Ba3SiS (Imma)

Ba3SiS was built from Ba3SiO (Imma; itself a constructed crystal) by replacing O by S.

Method
VASP relaxed the cell in r2SCAN, with PBE PAW potentials (Si, S, Ba_sv_GW), a 520 eV cutoff, Gaussian smearing of 0.02 eV. A copy was also relaxed with the hybrid HSE06 (VASP) and PBEsol (VASP).

Computing times, on virtual CPUs of a shared Intel Xeon server
Method | k-points | One run
r2SCAN (VASP) | 5×5×5 | 4.9 min on 8 CPUs
PBEsol (VASP) | 5×5×5 | 4.3 min on 4 CPUs
mBJ (VASP) | 5×5×5 | 13 min on 2 CPUs
HSE06 (VASP) | 2×2×2 | 1.9 min on 16 CPUs
One run is the wall time to compute the 10-atom cell from scratch, at fixed geometry with those k-points, plus any analysis of its bands, orbitals and charges, which differs between methods. Semilocal runs correct the energies, forces and stresses of HSE06 (VASP) for a coarse k-mesh, and a single run's time leaves them out.

The formation energy's elemental references include the S8 molecule. The HSE06 k-mesh is coarse, which can put its gap about 0.05 eV off.

Structure
The crystal is orthorhombic (Imma). Its primitive cell in fractional coordinates:
a, b, c = 8.376, 8.376, 8.376 Å; α, β, γ = 120.75°, 87.41°, 122.27°
S 0 0 0
S 0.5 0 0.5
Si 0.7855 0.5355 0.25
Si 0.2145 0.4645 0.75
Ba 0.3873 0.1373 0.25
Ba 0.6127 0.8627 0.75
Ba 0.8291 0.5 0.8291
Ba 0.1709 0.5 0.1709
Ba 0.1709 0 0.6709
Ba 0.8291 0 0.3291

Properties
Band gap (eV): r2SCAN gives 0.61, HSE06 gives 0.78, PBEsol gives 0.32
Formation energy (eV/atom): r2SCAN gives −1.127, HSE06 gives −1.038, PBEsol gives −0.960
Volume per atom (Å³): r2SCAN gives 40.55, HSE06 gives 40.30, PBEsol gives 38.64
Bulk modulus (GPa): r2SCAN gives 28, PBEsol gives 29
Harmonic-mean electron mass (m_e): r2SCAN gives 0.489, HSE06 gives 0.393
Harmonic-mean hole mass (m_e): r2SCAN gives 0.72, HSE06 gives 0.72

In r2SCAN the gap is nearly direct; the valence edge is mainly Si p. SG4 in the program VASP disagrees on the harmonic-mean hole mass, giving 0.53 m_e.

Stability
At 0 K, SG4 in the program VASP finds it unstable, with imaginary vibration at the zone centre (down to 30i cm⁻¹).